Relaxed structures: CuCdGaS3

In CuCdGaS3, every Ga atom was replaced by Sc or In. Each began in the structure of CuCdGaS3, and the atoms and the lattice relaxed within its symmetry.

CuCdGaS3 (Cm), relaxed in HISS (our DFT code):
{"group": "Cm", "cell": {"a": 12.867, "b": 3.839, "c": 5.559, "beta": 115.46}, "sites": [["Cd", "2a", 0.169, 0.5, 0.6847], ["Cu", "2a", 0.0004, 0, 0.0032], ["Ga", "2a", 0.3422, 0, 0.3701], ["S", "2a", 0.1724, 0, 0.3967], ["S", "2a", 0.3477, 0.5, 0.1336], ["S", "2a", 0.4931, 0, 0.7667]]}

CuCdGaS3 (Cm), relaxed in LDA (SIESTA):
{"group": "Cm", "cell": {"a": 12.663, "b": 3.809, "c": 5.442, "beta": 115.32}, "sites": [["Cd", "2a", 0.331, 0, 0.3148], ["Cu", "2a", 0.4999, 0.5, 0.9986], ["Ga", "2a", 0.1575, 0.5, 0.6298], ["S", "2a", 0.0049, 0.5, 0.219], ["S", "2a", 0.149, 0, 0.873], ["S", "2a", 0.3329, 0.5, 0.6099]]}

CuCdScS3 (Cm), relaxed in PBEsol (our DFT code):
{"group": "Cm", "cell": {"a": 12.974, "b": 3.984, "c": 5.526, "beta": 114.69}, "sites": [["Cd", "2a", 0.3348, 0, 0.3495], ["Cu", "2a", 0.4988, 0.5, 0.996], ["S", "2a", 0.1499, 0, 0.4104], ["S", "2a", 0.3364, 0.5, 0.073], ["S", "2a", 0.4983, 0, 0.7968], ["Sc", "2a", 0.157, 0.5, 0.6796]]}

CuCdScS3 (Cm), relaxed in r2SCAN (our DFT code):
{"group": "Cm", "cell": {"a": 13.111, "b": 4.028, "c": 5.574, "beta": 114.72}, "sites": [["Cd", "2a", 0.3354, 0, 0.3501], ["Cu", "2a", 0.4979, 0.5, 0.9956], ["S", "2a", 0.1507, 0, 0.4129], ["S", "2a", 0.3349, 0.5, 0.0725], ["S", "2a", 0.4994, 0, 0.7957], ["Sc", "2a", 0.1569, 0.5, 0.6785]]}

CuCdScS3 (Cm), relaxed in HISS (our DFT code):
{"group": "Cm", "cell": {"a": 13.151, "b": 4.057, "c": 5.568, "beta": 114.78}, "sites": [["Cd", "2a", 0.3355, 0, 0.3487], ["Cu", "2a", 0.4965, 0.5, 0.9937], ["S", "2a", 0.1539, 0, 0.4201], ["S", "2a", 0.3325, 0.5, 0.0756], ["S", "2a", 0.4996, 0, 0.7895], ["Sc", "2a", 0.1573, 0.5, 0.6778]]}

CuCdInS3 (Cm), relaxed in HSE06 (our DFT code):
{"group": "Cm", "cell": {"a": 13.315, "b": 4.018, "c": 5.651, "beta": 115.08}, "sites": [["Cd", "2a", 0.165, 0.5, 0.6805], ["Cu", "2a", 0.0046, 0, 0.0039], ["In", "2a", 0.3422, 0, 0.3677], ["S", "2a", 0.0013, 0.5, 0.7924], ["S", "2a", 0.1643, 0, 0.405], ["S", "2a", 0.3474, 0.5, 0.1055]]}

CuCdInS3 (Cm), relaxed in HISS (our DFT code):
{"group": "Cm", "cell": {"a": 13.252, "b": 3.997, "c": 5.627, "beta": 115.1}, "sites": [["Cd", "2a", 0.335, 0, 0.3196], ["Cu", "2a", 0.4953, 0.5, 0.9957], ["In", "2a", 0.1579, 0.5, 0.6329], ["S", "2a", 0.1535, 0, 0.8935], ["S", "2a", 0.3347, 0.5, 0.5931], ["S", "2a", 0.4989, 0, 0.2103]]}

CuCdInS3 (Cm), relaxed in LDA (SIESTA):
{"group": "Cm", "cell": {"a": 13.056, "b": 3.938, "c": 5.526, "beta": 115.02}, "sites": [["Cd", "2a", 0.3348, 0, 0.3516], ["Cu", "2a", 0.496, 0.5, 0.9955], ["In", "2a", 0.1577, 0.5, 0.684], ["S", "2a", 0.1499, 0, 0.3959], ["S", "2a", 0.3406, 0.5, 0.0808], ["S", "2a", 0.4962, 0, 0.7976]]}

CuCdScS3 (Cm), held on the lattice of CuCdGaS3, relaxed in HSE06 (our DFT code):
{"group": "Cm", "cell": {"a": 12.922, "b": 3.866, "c": 5.578, "beta": 115.42}, "sites": [["Cd", "2a", 0.3345, 0, 0.3166], ["Cu", "2a", 0.4968, 0.5, 0.9955], ["S", "2a", 0.152, 0, 0.8929], ["S", "2a", 0.3352, 0.5, 0.5975], ["S", "2a", 0.4998, 0, 0.2083], ["Sc", "2a", 0.157, 0.5, 0.6341]]}

CuCdScS3 (Cm), held on the lattice of CuCdGaS3, relaxed in PBEsol (our DFT code):
{"group": "Cm", "cell": {"a": 12.762, "b": 3.829, "c": 5.496, "beta": 115.34}, "sites": [["Cd", "2a", 0.1667, 0.5, 0.6841], ["Cu", "2a", 0.0015, 0, 0.0003], ["S", "2a", 0.0019, 0.5, 0.7996], ["S", "2a", 0.1614, 0, 0.3959], ["S", "2a", 0.35, 0.5, 0.1066], ["Sc", "2a", 0.3432, 0, 0.3686]]}

CuCdScS3 (Cm), held on the lattice of CuCdGaS3, relaxed in r2SCAN (our DFT code):
{"group": "Cm", "cell": {"a": 12.858, "b": 3.848, "c": 5.546, "beta": 115.38}, "sites": [["Cd", "2a", 0.334, 0, 0.3156], ["Cu", "2a", 0.4976, 0.5, 0.9977], ["S", "2a", 0.1503, 0, 0.8934], ["S", "2a", 0.3373, 0.5, 0.6022], ["S", "2a", 0.4992, 0, 0.2032], ["Sc", "2a", 0.1568, 0.5, 0.6329]]}

CuCdScS3 (Cm), held on the lattice of CuCdGaS3, relaxed in HISS (our DFT code):
{"group": "Cm", "cell": {"a": 12.868, "b": 3.839, "c": 5.559, "beta": 115.46}, "sites": [["Cd", "2a", 0.1653, 0.5, 0.6832], ["Cu", "2a", 0.0036, 0, 0.0056], ["S", "2a", 0.0006, 0.5, 0.7912], ["S", "2a", 0.1649, 0, 0.4038], ["S", "2a", 0.3474, 0.5, 0.1053], ["Sc", "2a", 0.343, 0, 0.3659]]}
